Relaxed structures: P6222 NbSi2(0001) on R-3m CsICl2(01-12)

7 cells of NbSi2(0001) on 4 of CsICl2(01-12), with [1-540] along [2-1-10]; the film is strained by −0.7% and −1.5% in the plane and +0.6% along its normal. The learned potential PET-MAD placed the film on the substrate, for up to three pairs of terminations. DFT then relaxed up to 6 Å on each side of the interface, with the rest of the substrate held and the rest of the film rigid, and the same atoms of each slab alone.

The interface (40 Cl, 20 Cs, 20 I, 42 Nb and 84 Si atoms), relaxed in r2SCAN+rVV10:
206
Lattice="0 12.4725 0 -10.8871 -6.2363 0 0 0 48" pbc="T T F"
Cl -9.669 -3.122 7.095
Cl -9.669 3.114 7.095
Cl -4.225 3.114 7.095
Cl -4.225 9.35 7.095
I -6.113 -3.116 8.761
I -6.113 3.12 8.761
I -0.669 3.12 8.761
I -0.669 9.356 8.761
Cs -8.837 0.006 8.928
Cs -3.393 0.006 8.928
Cs -8.837 6.242 8.928
Cs -3.393 6.242 8.928
Cl -8.033 -3.114 10.511
Cl -8.033 3.122 10.511
Cl -2.59 3.122 10.511
Cl -2.59 9.359 10.511
Cl -6.081 0.005 11.223
Cl -0.637 0.005 11.223
Cl -6.081 6.242 11.223
Cl -0.637 6.242 11.223
Cs -10.717 -3.118 12.925
I -7.995 0 12.925
I -2.551 0 12.925
Cs -10.717 3.118 12.925
Cs -5.273 3.118 12.925
I -7.995 6.236 12.925
I -2.551 6.236 12.925
Cs -5.273 9.354 12.925
Cl -9.909 0 14.612
Cl -4.465 0 14.612
Cl -9.909 6.236 14.612
Cl -4.465 6.236 14.612
Cl -7.952 -3.118 15.287
Cl -7.952 3.118 15.287
Cl -2.509 3.118 15.287
Cl -2.509 9.354 15.287
I -9.866 -3.118 16.975
Cs -7.144 0 16.975
Cs -1.701 0 16.975
I -9.866 3.118 16.975
I -4.423 3.118 16.975
Cs -7.144 6.236 16.975
Cs -1.701 6.236 16.975
I -4.423 9.354 16.975
Cl -6.337 -3.118 18.663
Cl -6.337 3.118 18.663
Cl -0.893 3.118 18.663
Cl -0.893 9.354 18.663
Cl -9.824 0 19.338
Cl -4.38 0 19.338
Cl -9.824 6.236 19.338
Cl -4.38 6.236 19.338
Cs -9.016 -3.118 21.026
I -6.294 0 21.026
I -0.85 0 21.026
Cs -9.016 3.118 21.026
Cs -3.572 3.118 21.026
I -6.294 6.236 21.026
I -0.85 6.236 21.026
Cs -3.572 9.354 21.026
Cl -8.187 -0.119 22.737
Cl -2.802 0.048 22.711
Cl -2.779 6.218 22.724
Cl -8.225 6.322 22.714
Cl -6.209 3.045 23.252
Cl -0.692 9.42 23.29
Cl -0.791 3.173 23.623
Cl -6.315 -3.059 24.103
Cs -10.787 0.344 24.643
Cs -5.553 5.784 24.838
Cs -0.052 12.3 24.781
Cs -5.49 0.384 24.945
I -2.518 3.192 25.456
I -8.223 -3.358 25.704
I -8.699 3.878 27.002
I -2.768 -1.552 27.056
Cl -10.36 -3.936 27.355
Cl -4.482 3.184 27.352
Cl -1.437 6.795 27.459
Cl -5.289 7.829 27.459
Nb -10.332 -3.948 29.842
Nb -2.605 -1.299 29.813
Nb -8.842 4.059 29.8
Nb -1.081 6.741 29.805
Nb -5.637 7.654 29.792
Si -7.751 -3.026 29.916
Si -9.848 -1.257 29.92
Si -4.705 0.504 29.927
Si -2.061 1.389 29.903
Si -6.773 2.238 29.919
Nb -4.16 3.195 29.852
Si -1.559 4.023 29.935
Si -6.27 4.978 29.929
Si -10.878 5.871 29.948
Si -8.213 6.746 29.917
Si -5.245 -2.113 29.998
Nb -7.276 -0.384 30.03
Si -9.346 1.394 29.95
Si -3.694 5.822 30.014
Si -3.027 8.527 30.036
Si -0.516 9.398 29.953
Si -9.283 -4.803 32.095
Si -3.663 -0.417 32.092
Si -10.857 -0.345 32.106
Si -8.372 0.483 32.137
Si -3.066 2.322 32.089
Si -0.563 3.135 32.098
Si -7.752 3.228 32.091
Si -5.239 4.032 32.099
Si -9.885 4.918 32.102
Si -4.64 6.795 32.129
Si -2.095 7.576 32.14
Si -6.774 8.481 32.103
Si -1.521 10.353 32.105
Nb -8.812 -2.166 32.158
Si -6.159 -1.237 32.15
Nb -1.038 0.507 32.162
Nb -5.712 1.403 32.169
Nb -10.381 2.293 32.187
Nb -2.592 4.957 32.175
Nb -7.261 5.854 32.179
Nb -4.138 9.417 32.185
Si -9.027 -3.547 34.342
Nb -6.484 -2.612 34.334
Si -8.609 -0.788 34.346
Nb -3.372 0.954 34.33
Nb -8.04 1.847 34.333
Si -0.833 1.887 34.346
Si -5.497 2.781 34.346
Si -2.8 3.573 34.347
Nb -0.263 4.515 34.33
Nb -4.927 5.404 34.331
Nb -9.592 6.301 34.328
Nb -1.819 8.974 34.333
Si -1.247 11.608 34.348
Si -3.944 -1.667 34.352
Si -5.911 0.025 34.354
Si -10.579 0.906 34.356
Si -10.169 3.679 34.352
Si -7.467 4.471 34.35
Si -2.389 6.335 34.358
Si -7.055 7.234 34.353
Si -4.356 8.034 34.358
Nb -10.372 -3.947 36.542
Si -7.784 -3.115 36.54
Si -5.182 -2.104 36.541
Nb -2.595 -1.274 36.542
Si -9.848 -1.214 36.541
Nb -7.261 -0.383 36.542
Si -4.673 0.449 36.54
Si -9.339 1.34 36.54
Si -2.072 1.459 36.541
Si -6.737 2.35 36.541
Nb -4.151 3.181 36.542
Si -1.562 4.012 36.54
Nb -8.817 4.071 36.542
Si -6.228 4.903 36.54
Si -3.627 5.913 36.541
Nb -1.04 6.744 36.542
Si -8.293 6.804 36.541
Nb -5.706 7.635 36.542
Si -3.118 8.467 36.54
Si -0.516 9.477 36.541
Si -0.007 12.03 36.54
Si -9.272 -4.823 38.738
Nb -8.815 -2.166 38.713
Si -6.161 -1.26 38.738
Si -10.827 -0.369 38.738
Si -3.69 -0.398 38.74
Si -8.356 0.493 38.74
Nb -1.038 0.507 38.713
Nb -5.704 1.398 38.713
Nb -10.37 2.289 38.713
Si -3.051 2.304 38.738
Si -7.717 3.195 38.738
Si -0.579 3.166 38.74
Si -5.245 4.056 38.74
Si -9.911 4.947 38.74
Nb -2.593 4.962 38.713
Nb -7.259 5.852 38.713
Si -4.606 6.758 38.738
Si -2.135 7.62 38.74
Si -6.801 8.511 38.74
Nb -4.149 9.416 38.713
Si -1.496 10.322 38.738
Si -9.085 -3.537 40.929
Nb -6.478 -2.613 40.883
Si -3.867 -1.689 40.936
Si -8.533 -0.798 40.936
Si -5.974 0.027 40.929
Si -10.64 0.918 40.929
Nb -3.368 0.951 40.883
Nb -8.034 1.842 40.883
Si -0.756 1.875 40.936
Si -5.422 2.766 40.936
Si -2.864 3.591 40.929
Si -10.088 3.656 40.936
Si -7.529 4.481 40.929
Nb -0.257 4.515 40.883
Nb -4.923 5.406 40.883
Nb -9.589 6.296 40.883
Si -2.311 6.329 40.936
Si -6.977 7.22 40.936
Si -4.419 8.045 40.929
Nb -1.812 8.969 40.883
Si -1.308 11.608 40.929

The strained slab of P6222 NbSi2(0001) alone (42 Nb and 84 Si atoms), relaxed in r2SCAN+rVV10:
126
Lattice="0 12.4725 0 -10.8871 -6.2363 0 0 0 24" pbc="T T F"
Si -4.643 0.511 6.45
Si -9.312 1.406 6.449
Si -2.098 1.383 6.449
Si -6.199 4.971 6.449
Si -8.319 6.729 6.45
Si -0.545 9.398 6.449
Nb -10.37 -3.951 6.55
Si -7.754 -3.05 6.45
Si -5.213 -2.176 6.45
Si -9.876 -1.289 6.451
Si -6.769 2.274 6.451
Nb -8.816 4.068 6.549
Si -1.535 4.075 6.45
Si -3.658 5.835 6.45
Si -10.867 5.861 6.451
Nb -1.041 6.737 6.55
Si -3.084 8.532 6.451
Nb -2.595 -1.28 6.55
Nb -7.262 -0.386 6.551
Nb -4.152 3.174 6.55
Nb -5.703 7.633 6.55
Si -9.273 -4.813 8.672
Nb -8.817 -2.171 8.705
Si -6.163 -1.249 8.673
Si -10.829 -0.359 8.673
Si -3.694 -0.419 8.673
Si -8.36 0.472 8.673
Nb -1.04 0.502 8.705
Nb -5.707 1.393 8.704
Nb -10.372 2.284 8.705
Si -3.052 2.314 8.672
Si -0.583 3.144 8.673
Si -7.719 3.206 8.672
Si -5.25 4.036 8.673
Si -9.915 4.926 8.673
Nb -2.596 4.956 8.704
Nb -7.261 5.848 8.705
Si -4.607 6.769 8.673
Si -2.138 7.598 8.674
Si -6.804 8.49 8.673
Nb -4.151 9.411 8.704
Si -1.497 10.332 8.673
Si -9.033 -3.547 10.896
Nb -6.483 -2.615 10.887
Si -3.934 -1.684 10.896
Si -8.6 -0.793 10.896
Si -5.922 0.017 10.896
Si -10.588 0.907 10.896
Nb -3.373 0.948 10.887
Nb -8.039 1.839 10.887
Si -0.823 1.88 10.896
Si -5.489 2.771 10.896
Si -2.812 3.58 10.896
Si -10.155 3.662 10.896
Si -7.477 4.471 10.896
Nb -0.262 4.512 10.887
Nb -4.928 5.403 10.887
Nb -9.594 6.294 10.887
Si -2.379 6.334 10.896
Si -7.044 7.225 10.896
Si -4.367 8.035 10.896
Nb -1.817 8.966 10.887
Si -1.256 11.598 10.896
Nb -10.372 -3.951 13.098
Si -7.784 -3.12 13.095
Si -5.182 -2.109 13.096
Nb -2.595 -1.279 13.098
Si -9.848 -1.218 13.096
Nb -7.261 -0.388 13.098
Si -4.673 0.444 13.095
Si -9.339 1.335 13.095
Si -2.072 1.454 13.096
Si -6.737 2.345 13.096
Nb -4.151 3.176 13.098
Si -1.562 4.007 13.095
Nb -8.817 4.067 13.098
Si -6.228 4.898 13.095
Si -3.627 5.909 13.096
Nb -1.04 6.739 13.098
Si -8.293 6.8 13.096
Nb -5.706 7.63 13.098
Si -3.118 8.462 13.095
Si -0.516 9.472 13.096
Si -0.007 12.025 13.095
Si -9.272 -4.828 15.293
Nb -8.815 -2.17 15.268
Si -6.161 -1.265 15.293
Si -10.827 -0.374 15.293
Si -3.69 -0.403 15.296
Si -8.356 0.488 15.296
Nb -1.038 0.502 15.268
Nb -5.704 1.393 15.268
Nb -10.37 2.284 15.268
Si -3.051 2.299 15.293
Si -7.717 3.19 15.293
Si -0.579 3.161 15.296
Si -5.245 4.052 15.296
Si -9.911 4.943 15.296
Nb -2.593 4.957 15.268
Nb -7.259 5.848 15.268
Si -4.606 6.753 15.293
Si -2.135 7.615 15.296
Si -6.801 8.506 15.296
Nb -4.149 9.411 15.268
Si -1.496 10.317 15.293
Nb -6.478 -2.617 17.438
Nb -3.368 0.946 17.438
Nb -8.034 1.837 17.438
Nb -0.257 4.51 17.438
Nb -4.923 5.401 17.438
Nb -9.589 6.292 17.438
Nb -1.812 8.964 17.438
Si -9.085 -3.542 17.485
Si -3.867 -1.694 17.491
Si -8.533 -0.803 17.491
Si -5.974 0.022 17.485
Si -10.64 0.913 17.485
Si -0.756 1.87 17.491
Si -5.422 2.761 17.491
Si -2.864 3.586 17.485
Si -10.088 3.652 17.491
Si -7.529 4.476 17.485
Si -2.311 6.324 17.491
Si -6.977 7.215 17.491
Si -4.419 8.04 17.485
Si -1.308 11.604 17.485
